Relaxed point defects in CaSi2O5 (P-1)

Each is one defect in a periodic cell, named by the atoms that it adds and removes. Nearby atoms may have rearranged, and its site needn't be the most stable one. Unless it was free, the lattice is the bulk crystal's, which may come from another functional.

One interstitial F atom (Ca16FO80Si32, charge -1), loosely relaxed in r2SCAN:
129
Lattice="-6.0627 -4.6685 7.0277 6.9773 -4.6666 7.0018 -4.7489 9.7587 7.0388" pbc="T T T"
O 0.409 -0.445 1.744
O -1.68 0.94 2.646
Si -0.627 -0.254 3.005
O -1.345 -1.711 3.208
O 0.142 0.072 4.37
Ca -1.298 2.091 4.79
O -2.557 -2.869 5.112
O 4.049 -2.861 5.186
O -1.893 4.405 5.247
Si -3.844 0.154 5.475
Ca -0.267 -1.831 5.596
O -2.293 0.213 6.166
O 2.125 -1.385 6.287
O -4.376 -1.35 6.349
O -3.749 5.919 6.38
Si -3.433 -2.68 6.481
Si 3.113 -2.681 6.526
O 1.694 0.937 6.566
O -4.813 0.969 6.583
Si -2.852 4.565 6.556
O -4.136 8.229 6.603
O -4.285 -3.978 6.922
O 2.285 -4.035 6.876
O -3.725 3.257 6.925
Si 0.573 -4.657 7.044
Si 1.119 2.511 7.001
Si -6.005 -4.617 7.075
O -0.607 1.863 7.148
Si -1.432 0.535 7.529
O 0.113 -3.078 7.558
O -2.28 -2.488 7.579
O 4.03 -2.398 7.833
O -0.438 -0.748 7.76
O -1.963 4.836 7.909
Ca -4.831 -0.255 8.524
Ca 1.838 -0.321 8.499
Si -0.965 -2.282 8.57
Si -0.408 4.909 8.572
Ca -4.095 6.922 8.565
O 0.899 -5.162 8.739
O 1.429 2.034 8.719
O -5.107 2.076 8.732
Si 5.619 -2.216 8.757
O -2.445 0.691 8.811
Ca -3.428 -4.307 9.172
Ca 2.974 -4.09 9.239
F -3.839 -2.16 9.228
Ca -3.019 3.052 9.275
O -1.163 -3.728 9.592
O -7.156 3.496 9.592
O -0.621 3.469 9.587
O 1.528 -2.231 9.739
O -4.414 4.965 9.788
O -1.408 -1.383 9.937
O -7.243 5.859 9.936
Si -0.134 -4.941 9.989
O -5.921 -1.937 10.022
O 4.781 -1.328 9.96
Si -6.145 2.282 9.988
Si 0.406 2.262 9.974
O -0.655 5.832 9.955
O -0.856 -6.394 10.212
O -6.865 0.836 10.236
O -0.312 0.828 10.275
Si -1.987 0.173 10.525
Si 4.511 0.25 10.548
O -3.699 -0.415 10.827
O -2.858 6.764 10.779
Si -4.475 -1.911 10.901
O 2.818 -0.305 10.942
O -3.044 -5.48 11.079
O 3.424 -5.414 11.077
Si 2.254 -1.848 11.11
O -2.499 1.76 11.103
Si -3.583 5.343 11.106
O -5.356 2.645 11.332
O 1.201 2.658 11.311
O 0.574 -4.558 11.37
O -3.449 -3.158 11.351
O 3.294 -3.046 11.503
O -2.557 4.128 11.468
Ca -0.899 -2.659 11.787
Ca -6.65 4.593 11.779
Ca -0.124 4.571 11.794
O -1.471 -0.342 12.219
O 1.189 -1.689 12.348
Si -3.464 -4.54 12.436
O -5.266 -1.685 12.38
O -4.572 5.591 12.392
Ca -5.548 0.651 12.498
Ca 0.953 0.705 12.502
Si -9.246 2.745 12.532
Si -2.726 2.689 12.49
Ca 0.22 -6.46 12.631
O -1.899 -4.393 13.16
O -7.69 2.838 13.181
O -1.176 2.799 13.164
O -3.309 1.197 13.354
Si -2.408 -0.151 13.54
O -3.675 3.515 13.589
Si 1.54 -2.132 14.031
O -3.234 -1.468 13.96
O -0.159 -2.807 14.146
O -5.931 4.418 14.209
O 0.571 4.43 14.172
Si -1.047 -4.098 14.545
O -5.511 -0.576 14.517
O 0.974 -0.553 14.488
Si -6.782 3.078 14.523
Si -0.294 3.111 14.52
O 0.448 -7.719 14.584
O -5.887 1.732 14.71
O 0.616 1.768 14.71
O -0.071 -5.387 14.814
O -1.522 0.186 14.881
Si 0.015 0.272 15.571
Ca -3.618 2.228 15.553
O -2.037 -3.883 15.83
O -7.766 3.2 15.826
O -1.27 3.286 15.818
Ca -2.591 -1.577 16.307
O -3.954 0.301 16.807
Si -0.797 2.771 17.511
Si -7.262 2.718 17.559
O -2.464 2.156 17.77
O -2.023 -2.839 18.143
Si -3.143 0.714 18.127
O -2.098 -0.476 18.514
O -4.126 0.961 19.414

One interstitial F atom (Ca16FO80Si32, charge +1), loosely relaxed in r2SCAN:
129
Lattice="-6.0627 -4.6685 7.0277 6.9773 -4.6666 7.0018 -4.7489 9.7587 7.0388" pbc="T T T"
O 0.365 -0.454 1.694
O -1.786 0.892 2.494
Si -0.695 -0.247 2.93
O -1.995 3.344 2.96
O -1.35 -1.72 3.212
O 0.06 0.188 4.274
Ca -1.338 2.006 4.848
O 3.998 -2.871 5.199
O -2.513 -2.839 5.207
O -1.894 4.408 5.218
Ca -0.192 -1.812 5.497
Si -3.865 0.139 5.465
O -2.325 0.224 6.17
O -4.425 -1.353 6.335
O 2.1 -1.375 6.307
O -3.782 5.874 6.337
Si -3.48 -2.679 6.512
Si 3.033 -2.703 6.506
O 1.708 0.943 6.531
Si -2.851 4.552 6.543
O -4.823 0.967 6.565
O -4.153 8.181 6.588
O -4.321 -4.006 6.887
O 2.179 -4.013 6.894
O -3.693 3.225 6.922
Si -5.401 2.546 7.031
Si 1.12 2.507 7.016
O -0.576 1.828 7.122
O -0.098 -3.11 7.472
Si -1.443 0.522 7.518
O -0.501 -0.796 7.719
O 3.928 -2.387 7.845
O -2.593 -2.402 7.861
O -1.956 4.838 7.884
Si 5.491 -2.348 8.499
Ca -4.82 -0.293 8.504
Ca 1.771 -0.325 8.505
Si -1.059 -2.29 8.566
Si -0.408 4.91 8.566
Ca -4.109 6.901 8.555
O 0.803 -5.179 8.689
O -5.085 2.044 8.728
O 1.467 2.051 8.698
O -2.417 0.704 8.817
Ca -3.488 -4.315 9.149
Ca 2.85 -4.165 9.251
Ca -2.995 3.05 9.267
O -1.219 -3.735 9.587
O -7.134 3.497 9.602
O -0.591 3.466 9.568
F -4.579 -2.389 9.694
O 1.454 -2.251 9.739
O -4.407 4.944 9.746
O -6.594 -1.674 9.902
Si -0.19 -4.945 9.962
O -1.395 -1.378 9.954
Si -6.097 2.306 9.989
Si 0.451 2.278 9.965
O -0.687 5.828 9.954
O -7.249 5.854 9.97
O -0.236 0.814 10.227
O -0.915 -6.382 10.252
O -6.855 0.88 10.275
Si -1.883 0.212 10.511
Si -7.77 7.425 10.54
Si -1.245 7.378 10.534
O -3.582 -0.419 10.799
O 2.951 -0.418 10.76
O -2.902 6.765 10.796
O -3.121 -5.465 11.083
O 3.431 -5.434 11.085
Si 2.253 -1.872 11.073
O -2.428 1.766 11.09
Si -3.612 5.319 11.085
Si -4.091 -1.885 11.207
O 0.611 -4.567 11.297
O -5.298 2.655 11.328
O 1.215 2.662 11.316
O -3.119 -3.106 11.511
O 3.289 -3.069 11.46
O -2.566 4.126 11.46
Ca -0.765 -2.663 11.775
Ca -6.691 4.58 11.808
Ca -0.166 4.551 11.789
O -1.412 -0.316 12.223
O -5.26 -1.709 12.3
O 1.255 -1.628 12.343
O -4.618 5.563 12.352
Ca 0.26 -6.501 12.499
Si -3.379 -4.569 12.488
Ca -5.607 0.708 12.528
Ca 0.899 0.739 12.549
Si -9.27 2.72 12.517
Si -2.743 2.688 12.473
O -1.85 -4.472 13.171
O -7.71 2.752 13.17
O -1.203 2.78 13.179
O -3.314 1.188 13.319
Si -2.376 -0.13 13.529
O -3.714 3.501 13.564
O -3.24 -1.452 13.884
Si -10.784 5.074 14.046
Si -4.277 5.075 14.039
O -0.132 -2.82 14.134
O 0.548 4.399 14.139
O -6.002 4.39 14.17
O 0.409 -7.777 14.457
Si -1.001 -4.125 14.524
O -5.529 -0.589 14.475
O 0.994 -0.557 14.503
Si -6.825 3.045 14.522
Si -0.321 3.097 14.529
O -0.093 -5.463 14.711
O -5.888 1.728 14.729
O 0.603 1.763 14.735
O -1.507 0.177 14.884
Ca -3.597 2.222 15.526
Si 0.035 0.273 15.592
O -1.972 -3.92 15.829
O -7.803 3.195 15.826
O -1.291 3.271 15.832
Ca -2.544 -1.575 16.255
O -3.909 0.286 16.746
Si -1.524 -4.329 17.585
O -2.456 2.14 17.825
O -2.081 -2.837 18.116
Si -3.139 0.678 18.097
O -2.095 -0.503 18.511
O -4.159 0.884 19.357

One interstitial F atom (Ca16FO80Si32, atomic moments summing to 0.9 μB), loosely relaxed in r2SCAN:
129
Lattice="-6.0627 -4.6685 7.0277 6.9773 -4.6666 7.0018 -4.7489 9.7587 7.0388" pbc="T T T"
O 0.34 -0.439 1.707
O -1.698 1 2.602
Si -0.665 -0.208 2.977
O -1.852 3.372 2.962
O -1.36 -1.669 3.232
Si -3.016 -2.309 3.507
O 0.103 0.152 4.335
Ca -1.284 2.078 4.793
O -2.51 -2.823 5.23
O 3.99 -2.846 5.219
O -1.931 4.416 5.214
Ca -0.178 -1.834 5.489
Si -3.867 0.168 5.457
O -2.334 0.281 6.167
O 2.082 -1.353 6.321
O -4.425 -1.34 6.3
O -3.784 5.899 6.383
Si -3.482 -2.654 6.531
Si 3.023 -2.674 6.525
O -4.848 0.976 6.549
O 1.73 0.975 6.578
Si -2.865 4.56 6.551
O -4.17 8.225 6.595
O -4.342 -3.96 6.925
O 2.176 -3.997 6.896
O -3.719 3.241 6.913
Si -6.058 -4.626 7.042
O -0.56 1.866 7.135
O -0.111 -3.116 7.454
Si -1.417 0.547 7.498
O -0.497 -0.79 7.663
O 3.906 -2.361 7.874
O -2.607 -2.33 7.891
O -1.945 4.827 7.879
Ca -4.645 -0.348 8.463
Ca 1.726 -0.295 8.524
Si -1.041 -2.288 8.555
Si 5.442 -2.236 8.58
Si -0.411 4.939 8.589
Ca -4.1 6.947 8.563
O 0.793 -5.167 8.693
O -5.105 2.071 8.705
O 1.492 2.11 8.722
O -2.358 0.693 8.829
Ca 2.879 -4.157 9.236
Ca -3.63 -4.158 9.267
Ca -2.989 3.03 9.258
O -1.258 -3.731 9.565
O -0.59 3.497 9.593
O -7.094 3.575 9.602
O -4.99 -2.282 9.735
O 1.484 -2.288 9.693
O -4.38 4.957 9.715
O -1.188 -1.356 9.947
Si -0.217 -4.925 9.958
Si -6.077 2.35 9.986
Si 0.48 2.336 9.983
O -7.211 5.903 9.975
O -0.721 5.856 9.969
O -0.179 0.855 10.236
O -7.139 1.128 10.244
O -0.922 -6.37 10.259
F -5.254 0.226 10.508
Si -1.786 0.202 10.533
Si 4.457 0.221 10.521
Si -1.26 7.419 10.538
O 2.862 -0.424 10.808
O -2.916 6.781 10.81
O -3.266 -0.62 10.87
O -3.127 -5.46 11.099
O 3.424 -5.413 11.077
Si -4.243 -1.9 11.095
Si 2.207 -1.906 11.064
O -2.415 1.748 11.087
Si -3.61 5.321 11.07
O 0.57 -4.532 11.298
O -5.328 2.719 11.346
O 1.208 2.72 11.354
O -2.574 4.119 11.448
O -3.229 -3.127 11.483
O 3.289 -3.056 11.454
Ca -0.869 -2.657 11.813
Ca -6.706 4.603 11.809
Ca -0.177 4.597 11.81
O 1.203 -1.673 12.329
O -1.285 -0.251 12.28
O -4.615 5.553 12.34
O -5.238 -1.637 12.368
Ca 0.228 -6.449 12.546
Si -3.408 -4.54 12.491
Ca 0.958 0.732 12.523
Si -9.303 2.731 12.526
Si -2.735 2.684 12.468
Ca -5.648 0.775 12.617
O -1.847 -4.478 13.163
O -7.735 2.768 13.177
O -1.2 2.808 13.175
O -3.301 1.193 13.31
Si -2.335 -0.108 13.529
O -3.7 3.504 13.568
O -3.183 -1.429 13.917
Si -4.905 -2.112 14.048
Si 1.54 -2.118 14.029
Si -4.281 5.07 14.034
O -5.997 4.398 14.143
O -0.185 -2.795 14.166
O 0.526 4.443 14.157
O 0.342 -7.725 14.508
Si -1.028 -4.121 14.547
O -5.494 -0.54 14.526
O 0.971 -0.535 14.472
Si -6.857 3.092 14.539
Si -0.32 3.118 14.525
O 0.62 1.796 14.727
O -0.052 -5.413 14.776
O -5.916 1.777 14.769
O -1.511 0.242 14.913
Ca -3.591 2.225 15.531
Si 0.049 0.316 15.585
O -2.082 -3.984 15.796
O -7.828 3.263 15.84
O -1.289 3.287 15.829
Ca -2.497 -1.567 16.253
O -3.929 0.304 16.776
O -2.439 2.142 17.818
O -2.203 -2.879 18.127
Si -3.145 0.698 18.117
O -2.105 -0.502 18.508
O -4.156 0.939 19.382

One interstitial Cl atom (Ca16ClO80Si32, charge -1), loosely relaxed in r2SCAN:
129
Lattice="-6.0627 -4.6685 7.0277 6.9773 -4.6666 7.0018 -4.7489 9.7587 7.0388" pbc="T T T"
O 0.299 -0.51 1.687
O -1.791 0.899 2.531
Si -0.736 -0.283 2.945
O -1.922 3.292 2.924
O -1.389 -1.762 3.206
O -0.016 0.086 4.328
Ca -1.306 2.029 4.816
O -2.55 -2.878 5.223
O 3.958 -2.871 5.207
O -1.898 4.371 5.2
Si -3.876 0.143 5.44
Ca -0.241 -1.866 5.493
O -2.367 0.26 6.201
O -4.436 -1.354 6.31
O 2.021 -1.374 6.261
O -3.705 5.878 6.4
Si -3.511 -2.684 6.532
Si 2.957 -2.691 6.488
O -4.87 0.979 6.494
Si -2.816 4.519 6.543
O 1.7 0.948 6.572
O -4.156 8.179 6.566
O -4.402 -3.973 6.921
O 2.141 -4.036 6.86
O -3.711 3.22 6.883
O -0.596 1.831 7.204
O -0.115 -3.147 7.46
Si -1.455 0.515 7.552
O -0.526 -0.83 7.665
O -2.607 -2.408 7.885
O 3.804 -2.375 7.855
O -1.925 4.775 7.886
Ca -4.731 -0.187 8.408
Si 5.347 -2.289 8.528
Ca 1.727 -0.308 8.509
Ca -4.129 6.892 8.543
Si -1.042 -2.301 8.559
Si -0.392 4.907 8.583
O 0.779 -5.224 8.675
O -5.117 2.072 8.668
O 1.518 2.089 8.731
O -2.399 0.613 8.885
Ca -3.488 -4.323 9.176
Ca 2.834 -4.195 9.228
Ca -2.998 2.969 9.262
Cl -5.28 -2.502 9.515
O -1.228 -3.746 9.586
O -7.137 3.512 9.555
O -0.586 3.472 9.599
O 1.485 -2.296 9.678
O -4.405 4.922 9.705
Si -6.135 2.28 9.937
O -7.275 5.84 9.941
Si -0.202 -4.964 9.957
O -1.227 -1.374 9.955
Si 0.495 2.32 9.977
O -0.705 5.829 9.964
O -0.115 0.814 10.14
O -6.998 0.939 10.176
O -0.948 -6.382 10.268
Si 4.516 0.216 10.477
Si -1.27 7.373 10.536
O -4.689 -0.202 10.564
Si -1.638 0.193 10.667
O 2.885 -0.43 10.809
O -2.921 6.734 10.79
Si 2.229 -1.916 11.041
O -3.159 -5.493 11.064
O 3.427 -5.455 11.076
O -2.365 1.715 11.084
Si -3.633 5.284 11.056
Si -4.183 -1.595 11.248
O 0.603 -4.574 11.284
O -3.42 -3.134 11.345
O -5.345 2.661 11.275
O 3.291 -3.091 11.427
O 1.187 2.708 11.36
O -2.612 4.071 11.427
O -2.771 -0.823 11.684
Ca -0.91 -2.649 11.8
Ca -6.702 4.552 11.755
Ca -0.216 4.552 11.81
O 1.211 -1.698 12.295
O -4.644 5.529 12.323
Si -3.484 -4.515 12.417
O -0.935 0.011 12.381
Ca 0.228 -6.509 12.505
O -5.282 -1.701 12.456
Ca -5.653 0.699 12.469
Ca 1.162 0.721 12.507
Si -2.759 2.635 12.466
Si -9.265 2.701 12.495
O -1.918 -4.43 13.097
O -7.702 2.752 13.142
O -1.257 2.846 13.187
Si -2.316 -0.193 13.345
O -3.292 1.166 13.279
O -3.763 3.467 13.534
Si 1.528 -2.121 13.987
O -3.163 -1.477 13.989
Si -4.306 5.034 14.021
Si 2.187 5.07 14.024
O -0.193 -2.832 14.121
Si -4.883 -2.131 14.086
O 0.524 4.365 14.124
O -6.031 4.391 14.156
O 0.198 -7.806 14.418
Si -1.074 -4.139 14.487
O -5.474 -0.56 14.539
O 0.979 -0.56 14.456
Si -6.84 3.038 14.51
Si -0.345 3.067 14.511
O -0.146 -5.472 14.686
O -5.898 1.738 14.744
O 0.597 1.754 14.708
O -1.556 0.196 14.855
Si -0.021 0.265 15.522
Ca -3.548 2.116 15.452
O -2.077 -3.993 15.772
O -7.829 3.181 15.809
O -1.307 3.253 15.822
Ca -2.488 -1.576 16.22
O -3.939 0.262 16.76
Si -0.819 2.727 17.528
O -2.476 2.121 17.813
O -2.151 -2.898 18.114
Si -3.159 0.658 18.096
O -2.096 -0.514 18.498
O -4.181 0.876 19.35

One interstitial Cl atom (Ca16ClO80Si32, charge +1), loosely relaxed in r2SCAN:
129
Lattice="-6.0627 -4.6685 7.0277 6.9773 -4.6666 7.0018 -4.7489 9.7587 7.0388" pbc="T T T"
O 0.335 -0.436 1.658
O -1.707 0.977 2.568
Si -0.679 -0.225 2.935
O -1.836 3.328 2.951
O -1.374 -1.68 3.167
O 0.15 0.125 4.258
Ca -1.27 2.056 4.776
O 4.033 -2.843 5.229
O -2.493 -2.669 5.191
O -1.895 4.368 5.24
Si -3.866 0.247 5.433
Ca -0.146 -1.805 5.496
O -2.32 0.269 6.149
O 2.103 -1.337 6.312
O -4.486 -1.216 6.259
O -3.792 5.88 6.354
Si 3.059 -2.637 6.52
Si -3.449 -2.414 6.484
O -4.814 1.04 6.549
O 1.709 0.97 6.55
Si -2.845 4.555 6.556
O -4.066 8.238 6.611
O 2.195 -3.946 6.918
O -4.406 -3.725 6.874
O -3.707 3.255 6.948
Cl -2.785 -4.659 7.029
Si 0.581 -4.634 7.033
Si 1.129 2.528 7.03
Si -5.402 2.577 7.033
O -0.568 1.853 7.114
O -0.204 -3.132 7.453
Si -1.427 0.55 7.506
O -0.477 -0.773 7.708
O 3.904 -2.322 7.881
O -2.661 -2.105 7.885
O -1.949 4.834 7.912
Ca -4.696 -0.279 8.523
Ca 1.808 -0.299 8.513
Si -1.095 -2.232 8.574
Si 5.452 -2.238 8.566
Si -0.405 4.858 8.63
Ca -4.129 6.909 8.567
O 0.804 -5.099 8.717
O 1.47 2.039 8.728
O -5.064 2.065 8.724
O -2.377 0.738 8.822
Ca 2.875 -4.096 9.258
Ca -3.001 3.05 9.285
Ca -3.75 -4.12 9.433
O -1.324 -3.718 9.539
O -0.595 3.441 9.625
O -7.104 3.494 9.611
O 1.454 -2.233 9.722
O -5.07 -2.215 9.763
O -4.422 4.98 9.805
Si -0.26 -4.894 9.954
O -1.352 -1.35 9.975
Si -6.071 2.276 9.987
Si 0.472 2.265 10.002
O -0.702 5.8 10.015
O -7.264 5.883 9.972
O -0.914 -6.38 10.211
O -6.78 0.841 10.289
O -0.231 0.823 10.296
Si 3.941 -6.944 10.5
Si -1.894 0.216 10.544
Si -1.239 7.383 10.566
O -3.555 -0.406 10.798
O 2.934 -0.382 10.773
O -2.902 6.786 10.902
O 3.404 -5.36 11.049
O -3.074 -5.445 11.116
Si -4.265 -1.839 11.101
Si 2.233 -1.825 11.063
O -2.439 1.776 11.112
Si -3.596 5.33 11.13
O 0.503 -4.506 11.306
O -5.269 2.653 11.327
O 1.253 2.671 11.343
O 3.3 -3.002 11.44
O -3.233 -3.057 11.478
O -2.567 4.127 11.495
Ca -6.593 4.559 11.655
Ca -0.834 -2.618 11.812
Ca -0.17 4.534 11.804
O 1.233 -1.603 12.336
O -1.422 -0.296 12.26
O -5.27 -1.626 12.366
O -4.613 5.537 12.405
Ca 0.264 -6.472 12.498
Si -3.382 -4.511 12.497
Si -9.239 2.672 12.517
Si -2.749 2.676 12.498
Ca -5.641 0.717 12.569
Ca 0.898 0.735 12.55
O -1.844 -4.422 13.185
O -7.671 2.545 13.204
O -1.2 2.759 13.182
O -3.336 1.201 13.35
Si -2.397 -0.124 13.557
O -3.656 3.534 13.628
O -3.232 -1.448 13.944
Si 2.125 5.071 14.032
O -0.125 -2.785 14.148
O 0.51 4.383 14.143
O -5.925 4.162 14.227
O 0.298 -7.766 14.465
Si -0.963 -4.107 14.536
O -5.519 -0.602 14.542
O 0.992 -0.532 14.513
Si -0.355 3.075 14.543
Si -6.888 2.85 14.609
O -0.025 -5.433 14.74
O -5.85 1.653 14.833
O 0.6 1.775 14.752
O -1.517 0.195 14.908
Si 0.021 0.281 15.594
Ca -3.618 2.241 15.593
O -1.938 -3.934 15.832
O -1.328 3.284 15.834
O -7.848 3.103 15.9
Ca -2.527 -1.613 16.281
O -3.863 0.277 16.787
Si -1.464 -4.447 17.548
O -2.447 2.151 17.879
O -2.002 -2.88 18.119
Si -3.099 0.665 18.139
O -2.033 -0.509 18.553
O -4.161 0.87 19.376

One interstitial Cl atom (Ca16ClO80Si32, atomic moments summing to 0.9 μB), loosely relaxed in r2SCAN:
129
Lattice="-6.0627 -4.6685 7.0277 6.9773 -4.6666 7.0018 -4.7489 9.7587 7.0388" pbc="T T T"
O 0.316 -0.493 1.695
O -1.777 0.911 2.534
Si -0.728 -0.275 2.947
O -1.898 3.291 2.923
O -1.382 -1.751 3.206
O -0.01 0.114 4.327
Ca -1.361 2.021 4.82
O -2.536 -2.864 5.228
O 3.97 -2.87 5.208
O -1.907 4.368 5.199
Si -3.886 0.145 5.43
Ca -0.22 -1.87 5.479
O -2.38 0.27 6.203
O 2.031 -1.374 6.263
O -4.431 -1.348 6.315
O -3.749 5.866 6.37
Si -3.498 -2.678 6.535
Si 2.963 -2.695 6.484
O -4.876 0.987 6.486
Si -2.837 4.524 6.535
O 1.696 0.946 6.573
O -4.145 8.179 6.578
O -4.386 -3.969 6.924
O 2.15 -4.039 6.857
O -3.713 3.217 6.894
Si 1.139 2.516 7.049
O -0.599 1.833 7.208
O -0.107 -3.15 7.453
Si -1.448 0.505 7.532
O -0.515 -0.828 7.65
O -2.595 -2.401 7.889
O 3.805 -2.369 7.854
O -1.923 4.787 7.869
Ca -4.727 -0.164 8.361
Si 5.338 -2.288 8.523
Ca 1.747 -0.322 8.508
Ca -4.119 6.897 8.544
Si -1.023 -2.306 8.555
Si -0.393 4.903 8.59
O 0.787 -5.218 8.677
O -5.101 2.076 8.678
O 1.516 2.086 8.719
O -2.389 0.61 8.877
Ca -3.451 -4.343 9.161
Ca 2.839 -4.193 9.227
Ca -2.983 3.001 9.259
Cl -5.213 -2.482 9.487
O -1.22 -3.749 9.587
O -7.126 3.507 9.574
O -0.577 3.469 9.598
O 1.482 -2.302 9.68
O -4.393 4.921 9.707
O -1.173 -1.375 9.941
Si -0.194 -4.965 9.961
Si -6.119 2.278 9.952
Si 0.507 2.321 9.98
O -7.251 5.842 9.97
O -0.711 5.821 9.97
O -0.122 0.824 10.191
O -6.966 0.915 10.169
O -0.939 -6.39 10.258
Si 4.523 0.21 10.478
Si -1.266 7.37 10.542
O -4.855 -0.159 10.61
Si -1.686 0.197 10.566
O 2.893 -0.431 10.786
O -2.922 6.742 10.807
Si 2.225 -1.906 11.037
O -3.146 -5.489 11.069
O 3.429 -5.452 11.075
O -2.345 1.736 11.08
Si -3.628 5.287 11.063
Si -4.265 -1.696 11.217
O 0.608 -4.58 11.29
O -3.01 -0.672 11.268
O -5.339 2.652 11.297
O -3.393 -3.128 11.388
O 3.281 -3.088 11.425
O 1.223 2.703 11.354
O -2.595 4.084 11.438
Ca -0.881 -2.659 11.797
Ca -6.707 4.547 11.785
Ca -0.201 4.552 11.816
O 1.216 -1.672 12.299
O -1.107 -0.193 12.344
O -4.644 5.517 12.327
Si -3.469 -4.528 12.435
O -5.328 -1.717 12.441
Ca 0.235 -6.518 12.504
Ca 1.04 0.722 12.52
Si -2.743 2.647 12.461
Si -9.275 2.687 12.494
Ca -5.703 0.74 12.56
O -1.907 -4.432 13.109
O -7.707 2.723 13.158
O -1.227 2.802 13.185
O -3.291 1.164 13.282
Si -2.313 -0.143 13.473
O -3.742 3.464 13.542
O -3.163 -1.471 13.881
Si 1.534 -2.11 13.99
Si -4.296 5.033 14.021
Si 2.202 5.07 14.031
O -0.179 -2.827 14.129
O 0.529 4.368 14.137
O -6.029 4.379 14.165
O 0.224 -7.798 14.438
Si -1.057 -4.138 14.491
O -5.472 -0.568 14.537
O 0.969 -0.557 14.465
Si -6.844 3.031 14.522
Si -0.338 3.069 14.526
O -0.128 -5.47 14.69
O 0.602 1.752 14.729
O -5.892 1.736 14.763
O -1.54 0.213 14.907
Ca -3.567 2.157 15.492
Si 0.014 0.27 15.568
O -2.059 -3.988 15.774
O -7.831 3.171 15.819
O -1.307 3.246 15.829
Ca -2.49 -1.596 16.232
O -3.927 0.263 16.758
Si -0.809 2.73 17.542
O -2.465 2.116 17.827
O -2.114 -2.9 18.105
Si -3.151 0.652 18.101
O -2.096 -0.527 18.501
O -4.173 0.872 19.359

One interstitial Zn atom (Ca16O80Si32Zn, charge +2), loosely relaxed in r2SCAN:
129
Lattice="-6.0627 -4.6685 7.0277 6.9773 -4.6666 7.0018 -4.7489 9.7587 7.0388" pbc="T T T"
O 0.362 -0.458 1.7
O -1.723 0.937 2.558
Si -0.671 -0.243 2.949
O -1.939 3.288 2.921
O -1.35 -1.716 3.2
Si 3.473 -2.316 3.503
O 0.091 0.138 4.307
Ca -1.328 2.01 4.737
O -2.507 -2.843 5.215
O 3.984 -2.831 5.195
O -2.076 4.262 5.191
Si -3.884 0.158 5.436
Ca -0.167 -1.844 5.466
O -2.359 0.282 6.166
O -4.438 -1.357 6.276
O 2.08 -1.329 6.301
O -3.827 5.86 6.356
Si -3.483 -2.663 6.512
Si 3.006 -2.665 6.495
O -4.869 0.954 6.542
O 1.674 1.006 6.515
Si -2.956 4.504 6.543
O -4.145 8.196 6.588
O -4.321 -3.984 6.913
O 2.148 -3.979 6.87
Si -6.028 -4.646 7.04
O -3.765 3.193 6.98
O -0.588 1.893 7.101
O -0.14 -3.112 7.428
Si -1.42 0.557 7.473
O -0.506 -0.78 7.666
O 3.888 -2.387 7.84
O -1.909 4.813 7.781
O -2.634 -2.316 7.882
Ca -4.75 -0.402 8.405
Si -1.062 -2.291 8.535
Ca 1.743 -0.312 8.485
Si 5.416 -2.286 8.552
Si -0.404 4.941 8.622
Ca -4.1 6.931 8.566
O 0.786 -5.157 8.683
O 1.467 2.084 8.688
O -2.326 0.73 8.837
O -5.097 1.991 8.771
Ca 2.862 -4.156 9.229
Ca -2.913 3.086 9.178
Ca -3.647 -4.137 9.254
O -1.27 -3.733 9.546
O -7.16 3.484 9.616
O -0.576 3.491 9.608
O 1.418 -2.284 9.692
O -5.123 -2.23 9.746
O -4.294 4.898 9.729
Si -0.23 -4.928 9.946
O -1.281 -1.377 9.935
Si -6.217 2.222 9.936
Si 0.502 2.321 9.976
O -7.214 5.845 9.976
O -0.79 5.849 9.97
O -0.933 -6.383 10.222
O -6.891 0.786 10.283
O -0.16 0.842 10.26
Si -1.725 0.167 10.457
Si 4.472 0.172 10.471
Si -7.76 7.43 10.537
O -3.508 -0.467 10.706
O 2.828 -0.408 10.743
O -2.941 6.822 10.841
Si 2.182 -1.891 11.042
O -3.117 -5.415 11.087
O 3.435 -5.428 11.065
Si -4.325 -1.892 11.079
O -2.366 1.821 11.074
Si -3.572 5.335 11.089
O 0.549 -4.55 11.294
Zn -4.153 1.167 11.313
O 1.276 2.689 11.324
O -3.257 -3.05 11.448
O 3.248 -3.061 11.439
O -5.42 2.514 11.355
O -2.491 4.17 11.498
Ca -0.848 -2.683 11.786
Ca -6.728 4.59 11.826
Ca -0.091 4.619 11.795
O -1.4 -0.297 12.201
O 1.203 -1.656 12.338
O -5.299 -1.532 12.338
O -4.625 5.506 12.327
Ca 0.228 -6.473 12.529
Si -3.429 -4.51 12.47
Ca 0.929 0.727 12.538
Si -9.304 2.693 12.5
Si -2.608 2.807 12.537
Ca -6.287 0.707 12.779
O -1.882 -4.413 13.157
O -3.3 1.205 13.245
O -7.729 2.715 13.204
O -1.104 2.779 13.178
Si -2.362 -0.132 13.52
O -3.662 3.511 13.585
O -3.23 -1.427 13.899
Si 1.527 -2.156 14.029
Si -4.943 -2.094 14.033
Si -4.285 5.088 14.035
O -5.992 4.382 14.131
O -0.163 -2.808 14.18
O 0.565 4.423 14.162
O 0.361 -7.743 14.502
Si -1.028 -4.13 14.524
O 0.967 -0.58 14.517
O -5.494 -0.523 14.541
Si -6.865 3.105 14.572
Si -0.259 3.104 14.563
O -0.085 -5.443 14.739
O 0.639 1.756 14.75
O -5.923 1.785 14.806
O -1.519 0.222 14.879
Si 0.027 0.279 15.587
Ca -3.626 2.232 15.561
O -2.022 -3.949 15.81
O -1.279 3.261 15.822
O -7.851 3.28 15.853
Ca -2.56 -1.592 16.282
O -3.969 0.305 16.792
O -2.427 2.119 17.797
O -2.046 -2.909 18.126
Si -3.137 0.682 18.114
O -2.108 -0.53 18.494
O -4.128 0.93 19.388
